RbKBr2F2 (Cmcm)

This crystal was built from KBrF (I4/mmm; itself a constructed crystal) by replacing 50% of the K by Rb in an ordered pattern.

How was it computed?
The geometry is from r2SCAN (our DFT code, 500 eV cutoff) under symmetry constraints. Values from the hybrid HSE06 (our DFT code) and PBEsol (our DFT code) follow a separate relaxation.

Computing times, on virtual CPUs of a shared AMD EPYC server
Method | k-points | One run
r2SCAN (our DFT code) | 4×5×4 | 71 s on 1 CPU
PBEsol (our DFT code) | 4×5×4 | 42 s on 1 CPU
r2SCAN+D3(BJ)-ATM (our DFT code) | 4×5×4 | 38 s on 1 CPU
DD-RSH-CAM+SOC (our DFT code) | 3×3×3 | 3.2 min on 4 CPUs
HSE06 (our DFT code) | 3×3×3 | 42 s on 2 CPUs
One run is the wall time to compute the 12-atom cell from scratch, at fixed geometry with those k-points, plus any analysis of its bands, orbitals and charges, which differs between methods. One run of DD-RSH-CAM+SOC (our DFT code) leaves out the run for its permittivity. Semilocal runs correct the energies, forces and stresses of HSE06 (our DFT code) for a coarse k-mesh, and a single run's time leaves them out.

The formation energy's elemental references include the Br2 molecule. The HSE06 k-mesh is coarse, which can put its gap about 0.05 eV off.

What does the calculation predict?
Property | r2SCAN | HSE06 | PBEsol
Band gap (eV) | 2.43 | 3.52 | 2.11
Formation energy (eV/atom) | −2.015 | −1.870 | −1.886
Volume per atom (Å³) | 25.38 | 26.25 | 24.95
Mean static permittivity | 8.2 | n/a | 9.1

In r2SCAN the gap is indirect; the valence edge is mainly Br p; the conduction edge is mainly Br p. The hybrid DD-RSH-CAM+SOC in our DFT code disagrees on the band gap, giving 5.49 eV. TM in the program VASP has no result, as it failed a test of convergence.

What is known of its stability?
At 0 K, r2SCAN finds no imaginary vibration at the zone centre, though the machine-learned potential SevenNet-0 finds almost no stiffness against one strain. Its r2SCAN energy of mixing from KBrF and RbBrF in the I4/mmm structure is +5 meV/atom.

Where are the atoms?
data_RbKBr2F2
_symmetry_space_group_name_H-M 'Cmcm'
_symmetry_Int_Tables_number 63
_cell_length_a 5.585
_cell_length_b 19.516
_cell_length_c 5.588
_cell_angle_alpha 90
_cell_angle_beta 90
_cell_angle_gamma 90
loop_
_atom_site_label
_atom_site_fract_x
_atom_site_fract_y
_atom_site_fract_z
F1 0 0.0649 0.25
F2 0 0.4419 0.25
Rb1 0 0.0766 0.75
K1 0 0.5743 0.25
Br1 0 0.1909 0.25
Br2 0 0.3126 0.25